Relaxed structures from a DFT study of RuO adsorbed on Ru(0001) precovered with 3.9 C per nm²

They can include metastable forms and reference structures, such as a clean host or a free molecule. Learned potentials proposed many of the starting structures, and made any amorphous part.

A slab (C4ORu65), relaxed in rev-vdW-DF2 with the first 32 atoms held:
70
Lattice="10.8425 0 0 -5.4212 9.3898 0 0 0 22.5" pbc="T T F"
Ru 0 1.565 6
Ru 2.711 1.565 6
Ru 5.421 1.565 6
Ru 8.132 1.565 6
Ru -1.355 3.912 6
Ru 1.355 3.912 6
Ru 4.066 3.912 6
Ru 6.777 3.912 6
Ru -2.711 6.26 6
Ru 0 6.26 6
Ru 2.711 6.26 6
Ru 5.421 6.26 6
Ru -4.066 8.607 6
Ru -1.355 8.607 6
Ru 1.355 8.607 6
Ru 4.066 8.607 6
Ru 1.355 0.783 8.138
Ru 4.066 0.783 8.138
Ru 6.777 0.783 8.138
Ru 9.487 0.783 8.138
Ru 0 3.13 8.138
Ru 2.711 3.13 8.138
Ru 5.421 3.13 8.138
Ru 8.132 3.13 8.138
Ru -1.355 5.477 8.138
Ru 1.355 5.477 8.138
Ru 4.066 5.477 8.138
Ru 6.777 5.477 8.138
Ru -2.711 7.825 8.138
Ru 0 7.825 8.138
Ru 2.711 7.825 8.138
Ru 5.421 7.825 8.138
Ru 5.41 1.577 10.245
Ru 4.084 8.601 10.245
Ru 0.023 1.565 10.256
Ru 2.723 1.561 10.255
Ru 8.133 1.557 10.286
Ru -1.365 3.916 10.293
Ru 1.353 3.915 10.293
Ru 4.077 3.912 10.282
Ru 6.785 3.901 10.263
Ru 2.71 6.249 10.268
Ru -2.707 6.257 10.28
Ru 0.013 6.258 10.258
Ru 5.422 6.265 10.286
Ru -4.075 8.613 10.279
Ru -1.351 8.605 10.289
Ru 1.359 8.603 10.281
Ru -0.034 3.105 12.318
Ru 4.029 5.46 12.325
Ru -2.763 7.802 12.323
Ru 4.143 0.747 12.395
Ru 6.762 0.732 12.378
Ru 1.306 0.756 12.386
Ru 9.515 0.865 12.397
Ru 5.393 3.101 12.392
Ru 8.195 3.085 12.433
Ru 2.72 3.203 12.396
Ru 1.433 5.447 12.401
Ru -1.406 5.453 12.397
Ru 6.774 5.568 12.406
Ru 2.677 7.791 12.389
Ru 5.471 7.804 12.43
Ru 0.001 7.889 12.421
C 2.723 1.562 13.408
C 6.775 3.944 13.421
C -0.005 6.234 13.42
C 4.079 8.6 13.575
Ru 7.993 0.133 14.443
O 7.585 0.398 16.047

A slab (C4ORu65), relaxed in rev-vdW-DF2 with the first 32 atoms held:
70
Lattice="10.8425 0 0 -5.4212 9.3898 0 0 0 22.5" pbc="T T F"
Ru 0 1.565 6
Ru 2.711 1.565 6
Ru 5.421 1.565 6
Ru 8.132 1.565 6
Ru -1.355 3.912 6
Ru 1.355 3.912 6
Ru 4.066 3.912 6
Ru 6.777 3.912 6
Ru -2.711 6.26 6
Ru 0 6.26 6
Ru 2.711 6.26 6
Ru 5.421 6.26 6
Ru -4.066 8.607 6
Ru -1.355 8.607 6
Ru 1.355 8.607 6
Ru 4.066 8.607 6
Ru 1.355 0.783 8.138
Ru 4.066 0.783 8.138
Ru 6.777 0.783 8.138
Ru 9.487 0.783 8.138
Ru 0 3.13 8.138
Ru 2.711 3.13 8.138
Ru 5.421 3.13 8.138
Ru 8.132 3.13 8.138
Ru -1.355 5.477 8.138
Ru 1.355 5.477 8.138
Ru 4.066 5.477 8.138
Ru 6.777 5.477 8.138
Ru -2.711 7.825 8.138
Ru 0 7.825 8.138
Ru 2.711 7.825 8.138
Ru 5.421 7.825 8.138
Ru 5.431 1.559 10.244
Ru 1.34 3.921 10.218
Ru 4.062 8.61 10.25
Ru 0.008 1.563 10.288
Ru 2.727 1.571 10.295
Ru 8.135 1.557 10.278
Ru -1.348 3.912 10.281
Ru 4.069 3.896 10.294
Ru 6.791 3.918 10.262
Ru -2.715 6.262 10.261
Ru 0.004 6.254 10.281
Ru 2.717 6.254 10.288
Ru 5.427 6.257 10.283
Ru -4.06 8.604 10.283
Ru -1.353 8.593 10.263
Ru 1.364 8.609 10.278
Ru 1.393 0.761 12.341
Ru 8.167 3.1 12.322
Ru 4.104 5.456 12.341
Ru 0.043 7.809 12.322
Ru 4.004 0.734 12.408
Ru 6.807 0.766 12.404
Ru 9.473 0.855 12.404
Ru -0.055 3.097 12.398
Ru 5.433 3.208 12.407
Ru 6.71 5.44 12.4
Ru -1.315 5.455 12.391
Ru 1.356 5.542 12.398
Ru 2.641 7.801 12.404
Ru 5.469 7.797 12.389
Ru -2.711 7.901 12.4
Ru 2.772 3.095 12.458
C 1.313 3.937 13.447
C -2.712 6.26 13.419
C 4.071 8.605 13.416
C 5.474 1.535 13.588
Ru 4.002 2.394 14.509
O 3.637 2.625 16.127

A slab (C4ORu65), relaxed in rev-vdW-DF2 with the first 32 atoms held:
70
Lattice="10.8425 0 0 -5.4212 9.3898 0 0 0 22.5" pbc="T T F"
Ru 0 1.565 6
Ru 2.711 1.565 6
Ru 5.421 1.565 6
Ru 8.132 1.565 6
Ru -1.355 3.912 6
Ru 1.355 3.912 6
Ru 4.066 3.912 6
Ru 6.777 3.912 6
Ru -2.711 6.26 6
Ru 0 6.26 6
Ru 2.711 6.26 6
Ru 5.421 6.26 6
Ru -4.066 8.607 6
Ru -1.355 8.607 6
Ru 1.355 8.607 6
Ru 4.066 8.607 6
Ru 1.355 0.783 8.138
Ru 4.066 0.783 8.138
Ru 6.777 0.783 8.138
Ru 9.487 0.783 8.138
Ru 0 3.13 8.138
Ru 2.711 3.13 8.138
Ru 5.421 3.13 8.138
Ru 8.132 3.13 8.138
Ru -1.355 5.477 8.138
Ru 1.355 5.477 8.138
Ru 4.066 5.477 8.138
Ru 6.777 5.477 8.138
Ru -2.711 7.825 8.138
Ru 0 7.825 8.138
Ru 2.711 7.825 8.138
Ru 5.421 7.825 8.138
Ru 0.006 1.529 10.241
Ru 1.37 3.909 10.245
Ru -2.725 6.266 10.226
Ru 2.723 1.579 10.284
Ru 5.428 1.572 10.256
Ru 8.126 1.572 10.28
Ru -1.373 3.914 10.259
Ru 4.068 3.907 10.285
Ru 6.804 3.896 10.303
Ru 0.008 6.263 10.29
Ru 2.715 6.255 10.277
Ru 5.428 6.261 10.28
Ru -4.06 8.606 10.271
Ru -1.346 8.607 10.281
Ru 1.363 8.613 10.287
Ru 4.066 8.605 10.264
Ru 1.408 0.774 12.321
Ru -0.012 3.084 12.282
Ru 4.104 5.449 12.328
Ru 0.047 7.818 12.34
Ru 3.998 0.759 12.401
Ru 6.82 0.763 12.403
Ru 9.494 0.826 12.375
Ru 2.714 3.131 12.433
Ru 5.409 3.205 12.407
Ru -1.284 5.47 12.4
Ru 1.344 5.53 12.401
Ru 6.72 5.452 12.402
Ru 2.639 7.78 12.398
Ru 5.468 7.796 12.39
Ru -2.704 7.896 12.386
Ru 8.222 3.113 12.517
C 5.414 1.566 13.424
C -2.729 6.301 13.428
C 4.065 8.594 13.416
C 1.309 3.909 13.639
O 8.883 3.382 14.305
Ru -0.347 4.334 14.48

A slab (C4Ru64), relaxed in rev-vdW-DF2 with the first 32 atoms held:
68
Lattice="10.8425 0 0 -5.4212 9.3898 0 0 0 22.5" pbc="T T F"
Ru 0 1.565 6
Ru 2.711 1.565 6
Ru 5.421 1.565 6
Ru 8.132 1.565 6
Ru -1.355 3.912 6
Ru 1.355 3.912 6
Ru 4.066 3.912 6
Ru 6.777 3.912 6
Ru -2.711 6.26 6
Ru 0 6.26 6
Ru 2.711 6.26 6
Ru 5.421 6.26 6
Ru -4.066 8.607 6
Ru -1.355 8.607 6
Ru 1.355 8.607 6
Ru 4.066 8.607 6
Ru 1.355 0.783 8.138
Ru 4.066 0.783 8.138
Ru 6.777 0.783 8.138
Ru 9.487 0.783 8.138
Ru 0 3.13 8.138
Ru 2.711 3.13 8.138
Ru 5.421 3.13 8.138
Ru 8.132 3.13 8.138
Ru -1.355 5.477 8.138
Ru 1.355 5.477 8.138
Ru 4.066 5.477 8.138
Ru 6.777 5.477 8.138
Ru -2.711 7.825 8.138
Ru 0 7.825 8.138
Ru 2.711 7.825 8.138
Ru 5.421 7.825 8.138
Ru 0.005 1.559 10.283
Ru 2.721 1.562 10.253
Ru 5.415 1.572 10.284
Ru 8.133 1.563 10.285
Ru -1.362 3.92 10.285
Ru 1.357 3.911 10.285
Ru 4.071 3.906 10.283
Ru 6.787 3.909 10.253
Ru -2.705 6.254 10.283
Ru 0.011 6.257 10.253
Ru 2.704 6.267 10.285
Ru 5.423 6.258 10.284
Ru -4.073 8.614 10.285
Ru -1.354 8.606 10.285
Ru 1.36 8.601 10.283
Ru 4.077 8.604 10.253
Ru 6.737 0.757 12.324
Ru -0.039 3.105 12.324
Ru 4.027 5.452 12.324
Ru -2.75 7.8 12.324
Ru 4.136 0.745 12.405
Ru 1.313 0.761 12.397
Ru 9.492 0.854 12.401
Ru 5.379 3.108 12.397
Ru 8.202 3.092 12.405
Ru 2.715 3.201 12.402
Ru 1.425 5.44 12.405
Ru -1.398 5.456 12.397
Ru 6.781 5.549 12.402
Ru 2.668 7.803 12.396
Ru 5.49 7.788 12.404
Ru 0.005 7.896 12.402
C 2.721 1.566 13.422
C 6.787 3.913 13.422
C 0.011 6.261 13.422
C 4.076 8.608 13.422
